Relaxed structures from a DFT study of NH3 adsorbed on Si(100)-(2×1), with one H on each dimer atom

They can include metastable forms and reference structures, such as a clean host or a free molecule. Learned potentials proposed many of the starting structures, and made any amorphous part.

A slab (H27NSi56), relaxed in r2SCAN+rVV10 with the first 32 atoms held:
84
Lattice="10.8715 0 0 0 10.8715 0 0 0 27" pbc="T T F"
H 0.806 0.806 5.006
H 6.239 0.804 5
H 1.912 1.912 5.006
H 7.35 1.914 5
H 3.524 3.524 5.006
H 8.957 3.522 5
H 4.63 4.63 5.006
H 10.068 4.632 5
H 0.804 6.239 5
H 6.242 6.242 5.006
H 7.348 7.348 5.006
H 1.914 7.35 5
H 3.522 8.957 5
H 8.959 8.959 5.006
H 4.632 10.068 5
H 10.066 10.066 5.006
Si 0 0 5.928
Si 5.436 0 5.928
Si 2.718 2.718 5.928
Si 8.154 2.718 5.928
Si 0 5.436 5.928
Si 5.436 5.436 5.928
Si 2.718 8.154 5.928
Si 8.154 8.154 5.928
Si 4.077 1.359 7.287
Si 9.513 1.359 7.287
Si 1.359 4.077 7.287
Si 6.795 4.077 7.287
Si 4.077 6.795 7.287
Si 9.513 6.795 7.287
Si 1.359 9.513 7.287
Si 6.795 9.513 7.287
Si 8.132 0.022 8.643
Si 5.457 2.696 8.643
Si 10.849 2.743 8.644
Si 8.179 5.413 8.644
Si 2.693 5.459 8.644
Si 0.023 8.129 8.644
Si 5.414 8.176 8.643
Si 2.74 10.85 8.643
Si 1.361 1.364 9.918
Si 4.072 4.074 9.918
Si 6.799 6.797 9.918
Si 9.51 9.508 9.918
Si 6.796 1.361 10.08
Si 9.521 4.085 10.086
Si 1.353 6.789 10.086
Si 4.075 9.51 10.081
Si 0 0 11.225
Si 2.708 2.727 11.244
Si 5.436 5.436 11.225
Si 8.162 8.144 11.243
Si 5.435 -0.001 11.476
Si 8.16 2.724 11.475
Si 0.002 5.437 11.506
Si 2.713 8.149 11.48
Si 9.59 1.286 12.713
Si 4.003 1.432 12.715
Si 6.722 4.154 12.713
Si 4.152 6.716 12.717
Si 6.868 9.439 12.715
Si 1.28 9.587 12.717
Si 1.433 4.007 12.757
Si 9.443 6.868 12.756
Si 2.219 0.496 13.934
Si 0.514 2.192 13.939
Si 4.945 3.214 13.931
Si 3.25 4.917 13.943
Si 7.627 5.95 13.939
Si 5.932 7.655 13.934
Si 10.352 8.685 13.943
Si 8.65 10.38 13.932
H 2.593 0.117 15.33
H 0.129 2.515 15.348
H 5.327 2.838 15.326
H 7.951 5.565 15.347
H 5.553 8.029 15.33
H 8.274 10.762 15.326
H 2.937 5.289 15.355
H 10.724 8.371 15.355
N 0.12 5.54 15.504
H 0.774 6.245 15.823
H 0.411 4.661 15.917
H 10.09 5.772 15.905
